Relaxed structures from a DFT study of the aqueous cleavage of the Si-Si bond of Si(SiH3)2(OH)-SiH3 (a cluster model of silicon) by water (helped by NH3); 3 further explicit waters

They can include metastable forms and fragments. Learned potentials proposed many of the starting structures.

The reactants' complex (21 H, 1 N, 5 O and 4 Si atoms, singlet), relaxed in B3LYP-D4 in a continuum of water:
31
pbc="F F F"
O 0.003 -0.099 0.041
Si -1.201 -1.029 0.613
Si -3.246 0.14 0.79
Si -0.739 -1.875 2.768
Si -1.63 -2.901 -0.76
O 2.289 0.21 1.327
N -0.227 2.507 -0.465
O 3.375 0.781 -1.171
O 2.363 3.307 -1.308
O 1.173 -0.495 -2.295
H 1.295 -1.448 -2.419
H -3.13 1.316 1.7
H -3.703 0.654 -0.532
H -4.32 -0.741 1.328
H -0.559 -0.782 3.765
H 0.507 -2.693 2.783
H -1.852 -2.742 3.248
H -2.716 -3.744 -0.186
H -0.422 -3.763 -0.909
H -2.052 -2.497 -2.132
H 1.403 0.05 0.881
H 2.563 -0.655 1.665
H -0.937 2.666 -1.186
H 0.698 2.86 -0.805
H -0.158 1.455 -0.247
H -0.497 3.022 0.379
H 2.685 0.294 -1.682
H 2.418 3.615 -2.225
H 2.793 2.411 -1.309
H 3.132 0.58 -0.236
H 0.691 -0.402 -1.419

The products' complex (21 H, 1 N, 5 O and 4 Si atoms, singlet), relaxed in B3LYP-D4 in a continuum of water:
31
pbc="F F F"
O 0.202 2.353 1.395
Si -0.071 0.745 1.035
Si -2.377 0.487 1.497
Si 1.247 -0.553 2.512
Si -1.934 -3.087 -0.462
O 1.444 -1.953 -1.233
N -1.268 0.615 -2.544
O 2.485 1.553 -1.463
O 2.77 3.093 0.77
O 0.307 0.364 -0.489
H 1.12 2.686 1.23
H -2.773 1.203 2.743
H -3.221 1.019 0.387
H -2.749 -0.944 1.682
H 0.894 -0.313 3.941
H 2.697 -0.23 2.36
H 1.097 -2.015 2.264
H -3.227 -3.579 0.076
H -1.428 -4.053 -1.468
H -0.958 -2.962 0.645
H 1.009 -1.118 -0.909
H 1.451 -2.542 -0.465
H -0.996 1.427 -3.107
H -1.202 -0.227 -3.126
H -2.242 0.73 -2.246
H 3.157 0.863 -1.571
H 1.674 1.075 -1.118
H 2.783 2.59 -0.085
H 2.866 4.024 0.52
H -2.144 -1.769 -1.103
H -0.614 0.52 -1.666

An intermediate (21 H, 1 N, 5 O and 4 Si atoms, singlet), relaxed in B3LYP-D4 in a continuum of water:
31
pbc="F F F"
O -0.6 0.995 0.523
Si -1.066 -0.01 -0.784
Si -1.059 2.186 -2.106
Si -3.324 -0.244 -1.41
Si 0.481 -0.835 -2.351
O -0.971 -1.513 0.227
N 1.447 -2.388 1.117
O 1.96 1.921 0.472
O -0.134 -0.055 3.077
O 2.512 -0.025 2.272
H -0.513 0.55 1.399
H -1.91 3.258 -1.475
H 0.282 2.865 -2.221
H -1.542 2.181 -3.533
H -3.417 -0.266 -2.9
H -4.146 0.922 -0.965
H -4.047 -1.461 -0.924
H 1.76 -0.066 -2.282
H 0.875 -2.277 -2.265
H -0.057 -0.621 -3.726
H -1.555 -1.525 1.002
H 0.998 1.683 0.436
H 1.991 -2.781 0.342
H 0.492 -2.069 0.769
H 1.329 -3.111 1.835
H 2.443 0.741 1.643
H 1.986 2.828 0.811
H -0.347 0.616 3.743
H 0.845 -0.02 2.98
H 3.334 0.095 2.769
H 1.952 -1.573 1.527

An intermediate (21 H, 1 N, 5 O and 4 Si atoms, singlet), relaxed in B3LYP-D4 in a continuum of water:
31
pbc="F F F"
O -1.1 1.181 0.477
Si -0.865 -0.205 1.374
Si -2.773 -1.522 0.965
Si -0.536 0.358 3.633
Si -0.101 -2.671 -1.769
O -1.051 0.818 -2.274
N 1.744 1.02 -2.452
O 2.53 0.729 0.248
O 0.935 2.925 0.674
O 0.524 -0.991 0.909
H -0.405 1.892 0.57
H -2.548 -2.925 1.402
H -3.925 -0.982 1.741
H -3.155 -1.521 -0.472
H -1.684 1.146 4.157
H 0.699 1.174 3.795
H -0.396 -0.867 4.465
H -0.805 -4.021 -1.786
H -1.078 -1.946 -2.699
H 0.96 -2.973 -2.82
H -1.175 -0.142 -2.396
H -1.156 0.958 -1.304
H 2.111 0.281 -3.061
H 0.693 0.963 -2.424
H 2.031 1.931 -2.825
H 3.411 0.487 0.57
H 1.908 0.024 0.559
H 1.651 2.25 0.607
H 1.023 3.306 1.561
H 0.405 -1.577 0.062
H 2.126 0.9 -1.487
